Relaxed crystal structures

NdFeTe3 (Cmcm), relaxed in r2SCAN+rVV10:
{"group": "Cmcm", "cell": {"a": 4.524, "b": 7.704, "c": 18.419}, "sites": [["Nd", "4a", 0, 0, 0], ["Fe", "4c", 0, 0.3512, 0.25], ["Te", "4c", 0, 0.6801, 0.25], ["Te", "8f", 0, 0.3352, 0.0977]]}

NdFeTe3 (P4/nmm), relaxed in r2SCAN+rVV10:
{"group": "P4/nmm", "origin": 1, "cell": {"a": 4.355, "c": 15.185}, "sites": [["Te", "2a", 0, 0, 0], ["Fe", "2b", 0, 0, 0.5], ["Nd", "2c", 0, 0.5, 0.164], ["Te", "2c", 0, 0.5, 0.7701], ["Te", "2c", 0, 0.5, 0.4013]]}

NdFeTe3 (Pnma), relaxed in r2SCAN+rVV10:
{"group": "Pnma", "cell": {"a": 8.641, "b": 4.235, "c": 14.548}, "sites": [["Nd", "4c", 0.3937, 0.25, 0.8324], ["Fe", "4c", 0.1604, 0.25, 0.0483], ["Te", "4c", 0.3159, 0.25, 0.2127], ["Te", "4c", 0.1548, 0.25, 0.4982], ["Te", "4c", 0.0091, 0.25, 0.8871]]}

NdFeTe3 (Cmcm), relaxed in r2SCAN+rVV10:
{"group": "Cmcm", "cell": {"a": 4.253, "b": 12.057, "c": 10.387}, "sites": [["Nd", "4c", 0, 0.2271, 0.25], ["Fe", "4a", 0, 0, 0], ["Te", "4c", 0, 0.9298, 0.25], ["Te", "8f", 0, 0.6405, 0.4662]]}

NdFeTe3 (Pmc21), relaxed in r2SCAN+rVV10:
{"group": "Pmc2_1", "cell": {"a": 6.139, "b": 11.657, "c": 8.027}, "sites": [["Nd", "2a", 0, 0.1584, 0], ["Nd", "2b", 0.5, 0.1738, 0.3882], ["Fe", "4c", 0.207, 0.4298, 0.1503], ["Te", "2a", 0, 0.271, 0.3565], ["Te", "2a", 0, 0.4156, 0.8558], ["Te", "2b", 0.5, 0.2643, 0.025], ["Te", "2b", 0.5, 0.4135, 0.5731], ["Te", "4c", 0.2515, 0.0456, 0.6919]]}

NdMgTe3 (Pbcm), no spin, relaxed in r2SCAN+rVV10:
{"group": "Pbcm", "cell": {"a": 13.679, "b": 6.59, "c": 6.496}, "sites": [["Nd", "4d", 0.3225, -0.0004, 0.25], ["Mg", "4c", 0.9334, 0.25, 0], ["Te", "4d", 0.0921, 0.0803, 0.25], ["Te", "4d", 0.253, 0.539, 0.25], ["Te", "4c", 0.4963, 0.25, 0]]}

NdFeTe3 (P4/nmm), relaxed in r2SCAN+rVV10:
{"group": "P4/nmm", "origin": 1, "cell": {"a": 4.379, "c": 30.083}, "sites": [["Nd", "2c", 0, 0.5, 0.0708], ["Te", "2c", 0, 0.5, 0.9606], ["Te", "4f", 0, 0, 0.1539], ["Nd", "2c", 0, 0.5, 0.7633], ["Te", "2c", 0, 0.5, 0.2693], ["Te", "2c", 0, 0.5, 0.6447], ["Fe", "4f", 0, 0, 0.4048], ["Te", "2c", 0, 0.5, 0.4543]]}

NdFeTe3 (C2/m), relaxed in r2SCAN+rVV10:
{"group": "C2/m", "cell": {"a": 6.214, "b": 6.09, "c": 15.176, "beta": 90.38}, "sites": [["Nd", "4i", 0.2471, 0, 0.3349], ["Fe", "4g", 0, 0.2731, 0], ["Te", "4h", 0, 0.25, 0.5], ["Te", "4i", 0.233, 0, 0.0985], ["Te", "4i", 0.254, 0, 0.7305]]}

NdFeTe3 (P4/nmm), relaxed in r2SCAN+rVV10:
{"group": "P4/nmm", "origin": 1, "cell": {"a": 4.392, "c": 59.868}, "sites": [["Nd", "2c", 0, 0.5, 0.0354], ["Nd", "2c", 0, 0.5, 0.1898], ["Nd", "2c", 0, 0.5, 0.8811], ["Nd", "2c", 0, 0.5, 0.7269], ["Te", "2c", 0, 0.5, 0.9802], ["Te", "2c", 0, 0.5, 0.1345], ["Te", "2c", 0, 0.5, 0.8259], ["Te", "2c", 0, 0.5, 0.2894], ["Te", "4f", 0, 0, 0.0771], ["Te", "4f", 0, 0, 0.2315], ["Te", "2c", 0, 0.5, 0.6676], ["Te", "2c", 0, 0.5, 0.382], ["Te", "2c", 0, 0.5, 0.5724], ["Te", "2c", 0, 0.5, 0.4772], ["Fe", "4f", 0, 0, 0.3572], ["Fe", "4f", 0, 0, 0.4524]]}

NdFeTe3 (P4/nmm), relaxed in HSE06+D3:
{"group": "P4/nmm", "origin": 1, "cell": {"a": 4.326, "c": 14.657}, "sites": [["Te", "2a", 0, 0, 0], ["Fe", "2b", 0, 0, 0.5], ["Nd", "2c", 0, 0.5, 0.1645], ["Te", "2c", 0, 0.5, 0.7665], ["Te", "2c", 0, 0.5, 0.3942]]}

NdFeTe3 (Pnma), relaxed in HSE06+D3:
{"group": "Pnma", "cell": {"a": 8.488, "b": 4.223, "c": 14.267}, "sites": [["Nd", "4c", 0.3933, 0.25, 0.8306], ["Fe", "4c", 0.1608, 0.25, 0.0495], ["Te", "4c", 0.3204, 0.25, 0.2151], ["Te", "4c", 0.1526, 0.25, 0.498], ["Te", "4c", 0.0072, 0.25, 0.8853]]}

NdFeTe3 (P-1), relaxed in r2SCAN+rVV10:
{"group": "P-1", "cell": {"a": 4.335, "b": 9.094, "c": 28.504, "alpha": 81.43, "beta": 89.75, "gamma": 89.73}, "sites": [["Nd", "2i", 0.2264, 0.0995, 0.2811], ["Nd", "2i", 0.2402, 0.2485, 0.9595], ["Nd", "2i", 0.2549, 0.3232, 0.7974], ["Nd", "2i", 0.2671, 0.167, 0.1212], ["Fe", "2i", 0.2645, 0.3792, 0.5111], ["Fe", "2i", 0.2687, 0.6146, 0.5412], ["Fe", "2i", 0.277, 0.5768, 0.4386], ["Fe", "2i", 0.2901, 0.5294, 0.3496], ["Te", "2i", 0.2099, 0.5594, 0.8754], ["Te", "2i", 0.219, 0.8267, 0.472], ["Te", "2i", 0.2276, 0.2986, 0.4159], ["Te", "2i", 0.229, 0.3325, 0.6144], ["Te", "2i", 0.2409, 0.7464, 0.2768], ["Te", "2i", 0.2432, 0.404, 0.2043], ["Te", "2i", 0.2456, 0.8893, 0.9601], ["Te", "2i", 0.2502, 0.9637, 0.8002], ["Te", "2i", 0.2557, 0.8118, 0.1201], ["Te", "2i", 0.2697, 0.0024, 0.6401], ["Te", "2i", 0.2729, 0.4778, 0.0429], ["Te", "2i", 0.3057, 0.6306, 0.7021]]}

FeTe (C2/m), relaxed in r2SCAN+rVV10:
{"group": "C2/m", "cell": {"a": 16.897, "b": 4.197, "c": 8.743, "beta": 120.24}, "sites": [["Fe", "4i", 0.1368, 0, 0.4163], ["Fe", "4i", 0.2787, 0, 0.4068], ["Fe", "4i", 0.3305, 0, 0.7163], ["Te", "4i", 0.1041, 0, 0.0785], ["Te", "4i", 0.1874, 0, 0.7585], ["Te", "4i", 0.4706, 0, 0.6506]]}
